Relaxed surfaces of TiCaTaGdO7 (Imma)

Miller indices refer to the conventional cell with roughly a = 7.3 Å, b = 7.2 Å, c = 10.3 Å. A slab's termination, or an adsorbate's site, needn't be the most stable one. Unless it was free, the lattice is the bulk crystal's, which may come from another functional.

A (100) slab (6 Ca, 6 Gd, 42 O, 6 Ta and 6 Ti atoms), relaxed in r2SCAN:
66
Lattice="7.1936 0 0 0 10.2808 0 0 0 27.249" pbc="T T F"
O 3.856 8.751 7.653
O 6.934 8.751 7.653
Gd 1.798 7.489 8.22
Ta 5.395 7.841 8.22
O 4.01 6.32 8.489
O 6.78 6.32 8.489
O 1.798 5.676 9.717
Ca 0.024 0.078 9.857
Ca 3.573 0.078 9.857
O 1.798 8.781 9.871
O 5.395 1.212 10.031
O 1.798 1.633 9.986
O 5.395 4.488 10.004
Ti 3.692 5.319 10.048
Ti 7.098 5.319 10.048
O 5.395 8.519 9.959
O 0.363 3.867 11.277
O 3.234 3.867 11.277
O 3.917 6.535 11.377
O 6.873 6.535 11.377
Ta 1.798 2.565 11.612
Gd 5.395 2.651 11.586
Gd 1.798 7.883 11.911
Ta 5.395 7.879 11.872
O 0.321 1.356 12.21
O 3.276 1.356 12.21
O 3.923 9.026 12.172
O 6.868 9.026 12.172
Ti 0.012 0.204 13.625
Ti 3.585 0.204 13.625
O 5.395 0.608 13.625
O 1.798 3.295 13.624
O 5.395 3.763 13.624
Ca 0.084 4.961 13.625
Ca 3.513 4.961 13.625
O 1.798 6.489 13.625
O 5.395 7.025 13.625
O 1.798 9.538 13.625
O 0.321 1.356 15.038
O 3.276 1.356 15.038
O 3.922 9.026 15.078
O 6.868 9.026 15.078
Gd 1.798 7.881 15.34
Ta 5.395 7.879 15.377
Ta 1.798 2.565 15.636
Gd 5.395 2.651 15.663
O 3.918 6.535 15.872
O 6.873 6.535 15.872
O 0.363 3.867 15.971
O 3.234 3.867 15.971
O 5.395 1.211 17.217
O 5.395 4.488 17.245
Ti 3.692 5.319 17.201
Ti 7.098 5.319 17.201
O 1.798 1.633 17.262
O 5.395 8.519 17.291
Ca 0.024 0.077 17.391
Ca 3.573 0.077 17.391
O 1.798 8.781 17.379
O 1.798 5.676 17.531
O 4.011 6.319 18.76
O 6.78 6.319 18.76
Gd 1.798 7.489 19.03
Ta 5.395 7.84 19.03
O 3.856 8.749 19.597
O 6.934 8.749 19.597

A (301) slab (10 Ca, 10 Gd, 70 O, 10 Ta and 10 Ti atoms), relaxed in r2SCAN with the first 44 atoms held:
110
Lattice="7.1936 0 0 3.5968 15.8548 0 0 0 27.206" pbc="T T F"
O 5.395 3.426 11.41
Ti 3.597 4.145 11.582
Ti 7.194 4.145 11.582
Gd 5.395 12.072 11.582
Ta 8.992 12.072 11.582
O 1.798 4.863 11.753
O 3.246 13.213 12.277
O 7.545 13.213 12.277
O 5.395 7.375 12.353
O 1.798 7.845 12.465
O 3.246 2.549 12.671
O 7.545 2.549 12.671
Ta 1.798 1.217 12.776
Gd 5.395 1.217 12.776
Ca 3.597 9.145 12.776
Ca 7.194 9.145 12.776
O 3.948 15.74 12.88
O 6.843 15.74 12.88
O 5.395 10.444 13.086
O 8.992 10.914 13.198
O 3.948 5.076 13.274
O 6.843 5.076 13.274
O 5.395 13.426 13.798
Gd 1.798 6.217 13.969
Ta 5.395 6.217 13.969
Ti 3.597 14.144 13.969
Ti 7.194 14.144 13.969
O 8.992 14.863 14.141
O 1.798 1.52 14.741
O 3.948 7.358 14.665
O 6.843 7.358 14.665
O 5.395 1.99 14.853
O 3.246 12.549 15.058
O 7.545 12.549 15.058
Ca 3.597 3.29 15.163
Ca 7.194 3.29 15.163
Gd 5.395 11.217 15.163
Ta 8.992 11.217 15.163
O 3.246 9.885 15.268
O 7.545 9.885 15.268
O 1.798 4.589 15.473
O 5.395 5.059 15.586
O 3.948 15.076 15.662
O 6.843 15.076 15.662
O 3.321 13.815 7.681
O 7.47 13.815 7.681
O 5.395 3.737 7.778
O 3.202 11.274 7.965
O 7.588 11.274 7.965
Gd 5.395 12.558 7.98
Ta 8.992 12.794 8.039
Ca 3.738 5.094 8.248
Ca 7.053 5.094 8.248
O 1.798 6.058 8.399
O 5.395 6.719 8.447
O 0.303 1.039 8.537
O 3.294 1.039 8.537
O 8.992 9.267 9.137
Gd 5.395 2.201 9.198
O 5.395 10.604 9.242
Ta 1.798 1.866 9.309
Ti 3.508 10.004 9.331
Ti 7.283 10.004 9.331
O 3.163 3.29 9.855
O 7.627 3.29 9.855
O 8.992 13.171 9.897
O 5.395 13.531 9.867
Ca 3.579 15.05 9.999
Ca 7.211 15.05 9.999
O 3.949 8.427 10.246
O 6.842 8.427 10.246
Gd 1.798 7.004 10.311
Ta 5.395 7.054 10.28
O 3.951 5.759 10.539
O 6.84 5.759 10.539
O 5.395 0.364 10.67
O 1.798 0.719 10.79
O 3.284 10.957 10.905
O 7.506 10.957 10.905
O 1.798 7.499 16.156
Gd 5.395 0.18 16.269
Ti 3.587 8.288 16.39
Ti 7.204 8.288 16.39
Ta 1.798 0.191 16.476
O 5.395 9.023 16.577
O 3.334 1.427 17.129
O 7.457 1.427 17.129
O 8.992 11.65 17.126
O 5.395 11.894 17.285
Gd 1.798 5.573 17.369
O 3.713 4.053 17.532
O 7.078 4.053 17.532
O 3.929 6.69 17.457
O 6.861 6.69 17.457
Ta 5.395 5.453 17.675
Ca 3.607 13.337 17.72
Ca 7.184 13.337 17.72
O 8.992 14.538 17.757
O 5.395 14.92 17.941
O 3.152 9.211 17.994
O 7.638 9.211 17.994
Ti 3.593 2.563 18.507
Ti 7.197 2.563 18.507
Gd 5.395 10.243 18.578
Ta 8.992 10.583 18.655
O 5.395 2.175 18.951
O 1.798 2.683 19.162
O 5.395 5.11 19.412
O 3.352 11.364 19.399
O 7.438 11.364 19.399

A (112) slab (6 Ca, 6 Gd, 42 O, 6 Ta and 6 Ti atoms), relaxed in r2SCAN with the first 26 atoms held:
66
Lattice="7.2746 0 0 -0.1708 10.2933 0 0 0 27.0587" pbc="T T F"
Ca -0.066 4.906 11.717
Ta 3.572 4.906 11.717
Ti -0.151 10.052 11.717
Gd 3.486 10.052 11.717
O 1.431 1.039 12.104
O 5.826 1.003 12.107
O 2.166 3.576 12.088
O 5.034 3.613 12.095
O 3.613 1.554 13.5
Ti 1.798 2.302 13.535
Ta 5.435 2.302 13.535
Ca 1.713 7.449 13.535
Gd 5.35 7.449 13.535
O 3.546 8.736 13.5
O 7.103 9.274 13.52
O -0.017 3.05 13.571
O 3.597 5.623 13.551
O 7.154 6.162 13.571
O 1.43 1.028 14.983
O 5.837 0.992 14.976
O 2.165 3.565 14.967
O 5.045 3.601 14.964
Gd -0.061 4.845 15.354
Ti 3.576 4.845 15.354
Ta -0.146 9.992 15.354
Ca 3.491 9.992 15.354
O 5.062 3.928 7.651
O 2.023 3.773 7.832
Ti 3.511 4.733 8.156
Gd 7.027 5.064 8.172
O 2.116 6.339 8.408
O 4.963 6.341 8.544
O -0.101 7.048 9.646
O 7.166 3.806 9.825
Ca 5.479 2.198 9.913
O 3.573 4.227 9.937
Ta 1.811 7.411 9.943
O 3.538 8.271 9.898
O 0.045 0.672 10.007
O 3.545 1.174 10.042
Gd 1.695 2.231 9.983
Ti 5.272 7.413 9.976
O 2.047 6.178 11.346
O 1.34 8.804 11.253
O 5.681 8.758 11.345
O 5.037 6.209 11.371
O 5.055 6.102 15.716
O 5.71 8.65 15.711
O 2.056 6.073 15.757
O 1.328 8.697 15.783
O 0.057 0.544 17.117
O 3.559 1.115 17.074
Gd 1.76 2.159 17.116
O 3.61 4.111 17.104
Ta 1.824 7.32 17.125
Ti 5.271 7.292 17.092
Ca 5.479 2.112 17.172
O 7.199 3.688 17.167
O 3.546 8.151 17.159
O -0.097 6.954 17.376
O 4.896 6.257 18.552
O 2.157 6.269 18.69
Ta 3.558 4.681 18.877
Ca 7.131 4.927 18.962
O 2.043 3.655 19.261
O 5.04 3.794 19.505

A (010) slab (6 Ca, 6 Gd, 42 O, 6 Ta and 6 Ti atoms), relaxed in r2SCAN with the first 26 atoms held:
66
Lattice="7.3643 0 0 0 10.2808 0 0 0 26.8722" pbc="T T F"
Ti 0 0 11.638
Ca 3.682 0 11.638
Ca 0 5.14 11.638
Ti 3.682 5.14 11.638
O 1.43 1.299 11.989
O 5.934 1.299 11.989
O 2.252 3.841 11.989
O 5.112 3.841 11.989
O 3.682 1.819 13.436
Ta 1.841 2.57 13.436
Ta 5.523 2.57 13.436
O 0 3.321 13.436
O 3.682 5.879 13.436
O 0 6.476 13.436
Gd 1.841 7.711 13.436
Gd 5.523 7.711 13.436
O 3.682 8.945 13.436
O 0 9.542 13.436
O 1.43 1.299 14.884
O 5.934 1.299 14.884
O 2.252 3.841 14.884
O 5.112 3.841 14.884
Ti 0 0 15.235
Ca 3.682 0 15.235
Ca 0 5.14 15.235
Ti 3.682 5.14 15.235
O 1.485 1.297 7.833
O 5.881 1.302 7.833
Ca 3.663 10.279 8.048
Ti 7.361 0.329 8.147
O 1.429 8.946 8.4
O 5.944 8.947 8.401
O 3.683 7.972 9.459
O 0 6.943 9.744
O 3.68 1.182 9.835
Ta 1.755 7.809 9.847
Ta 5.609 7.81 9.846
O -0.001 0.669 9.939
Gd 1.895 2.65 9.855
Gd 5.468 2.648 9.854
O 7.363 3.681 9.945
O 3.682 4.203 9.892
O 2.221 6.441 11.245
O 5.145 6.441 11.245
O 1.524 8.998 11.269
O 5.84 8.999 11.269
O 2.221 6.441 15.627
O 5.145 6.441 15.627
O 1.524 8.998 15.603
O 5.84 8.999 15.603
O -0.001 0.669 16.933
O 7.363 3.681 16.927
O 3.68 1.182 17.037
Gd 1.895 2.65 17.018
Gd 5.468 2.648 17.018
O 3.682 4.203 16.98
Ta 1.755 7.809 17.025
Ta 5.609 7.81 17.026
O 0 6.943 17.128
O 3.683 7.972 17.413
O 1.429 8.946 18.473
O 5.944 8.947 18.471
Ti 7.361 0.329 18.725
Ca 3.663 10.279 18.825
O 1.485 1.297 19.039
O 5.881 1.302 19.039

A (011) slab (12 Ca, 12 Gd, 84 O, 12 Ta and 12 Ti atoms), relaxed in r2SCAN with the first 57 atoms held:
132
Lattice="12.5477 0 0 -6.2738 11.0465 0 0 0 27.1859" pbc="T T F"
O 2.488 0 11.502
O 4.987 1.43 11.52
O 11.261 2.252 11.52
O 8.762 3.682 11.502
O -1.286 5.112 11.52
O 4.987 5.934 11.52
O 2.488 7.364 11.502
O 4.987 8.794 11.52
O -1.286 9.617 11.52
O 8.273 0 11.844
O 1.999 3.682 11.844
O 8.273 7.364 11.844
Ti 4.124 0 12.552
Ca 10.398 0 12.552
Gd 0.987 1.841 12.552
Gd 7.261 1.841 12.552
Ca 4.124 3.682 12.552
Ti 10.398 3.682 12.552
Gd 0.987 5.523 12.552
Gd 7.261 5.523 12.552
Ca -2.15 7.364 12.552
Ti 4.124 7.364 12.552
Gd 0.987 9.205 12.552
Gd 7.261 9.205 12.552
O 12.523 0 13.26
O 6.25 3.682 13.26
O -0.024 7.364 13.26
O 5.76 0 13.602
O 3.261 1.43 13.584
O 9.535 2.252 13.584
O -0.513 3.682 13.602
O 9.535 5.112 13.584
O 3.261 5.934 13.584
O 5.76 7.364 13.602
O 3.261 8.794 13.584
O -3.013 9.617 13.584
O 7.452 1.43 15.042
O 1.178 2.252 15.042
O 1.178 5.112 15.042
O 7.452 5.934 15.042
O 7.452 8.794 15.042
O 1.178 9.617 15.042
O 9.938 0 15.068
O 3.664 3.682 15.068
O -2.609 7.364 15.068
Ti 6.186 0 15.499
Ca 12.46 0 15.499
Ta 3.049 1.841 15.499
Ta 9.323 1.841 15.499
Ti -0.088 3.682 15.499
Ca 6.186 3.682 15.499
Ta 3.049 5.523 15.499
Ta 9.323 5.523 15.499
Ca -0.088 7.364 15.499
Ti 6.186 7.364 15.499
Ta -3.225 9.205 15.499
Ta 3.049 9.205 15.499
O 5.661 9.655 7.706
O -0.784 7.412 8.445
O 5.469 3.67 8.462
O 3.387 1.371 9.117
O 9.604 2.347 9.1
O 9.609 5.141 9.135
O 5.732 7.166 9.143
O 3.264 8.698 9.126
O -2.942 9.601 9.132
O -0.53 3.743 9.155
O 3.303 5.862 9.158
O -0.518 10.95 9.154
Ta 5.213 9.152 9.318
Ta 5.112 2.048 9.607
Ca 1.967 3.772 9.587
Ta 5.125 5.345 9.612
Ta -1.154 5.818 9.592
Ca 8.246 7.349 9.609
Ta -1.092 9.123 9.601
Ca 1.98 10.989 9.576
Ta 11.411 1.958 9.682
Ti 8.391 3.707 9.746
Ti -4.135 10.959 9.728
O 10.841 0.058 9.823
O 0.758 1.378 9.787
Ti 2.149 7.365 9.752
O 7.104 2.203 10.036
O -5.435 9.581 10.048
O 7.099 5.09 10.092
O 0.789 5.904 10.066
O 0.823 8.793 10.112
O 4.267 3.638 10.428
O -1.987 7.376 10.422
O 11.208 2.268 15.94
O 8.742 3.693 15.879
O -1.318 5.151 15.865
O 2.398 7.365 15.882
O -1.318 9.577 15.872
O -3.809 11.033 15.887
O 4.933 1.412 15.95
O 4.908 5.924 15.961
O 4.909 8.807 15.958
O 9.159 1.586 17.415
O 2.878 2.095 17.417
O 0.34 3.786 17.41
O 2.728 5.157 17.443
O -3.319 5.967 17.44
O 6.5 7.364 17.359
O -3.319 8.754 17.444
O 2.733 9.571 17.44
O 0.345 10.94 17.419
O 12.462 0.025 17.705
O 6.193 3.661 17.706
Gd -1.189 5.354 18.125
O -0.132 7.363 18.067
Gd -1.188 9.375 18.128
Ca 2.152 7.364 18.18
Ti 8.474 0.307 18.517
Gd 5.274 1.775 18.473
Gd -0.999 1.91 18.477
Ti 2.204 3.38 18.518
Gd 5.08 5.484 18.457
Ti 7.871 7.369 18.525
Gd 5.074 9.248 18.458
Ca 8.258 3.793 18.616
Ca -4.289 10.936 18.605
O -2.093 3.73 19.124
O 4.117 7.365 19.07
O -2.094 11.001 19.122
O 10.068 0.055 19.36
O 7.397 1.432 19.42
O 1.119 2.264 19.424
O 3.8 3.626 19.358
O 7.287 5.894 19.378
O 7.283 8.841 19.376
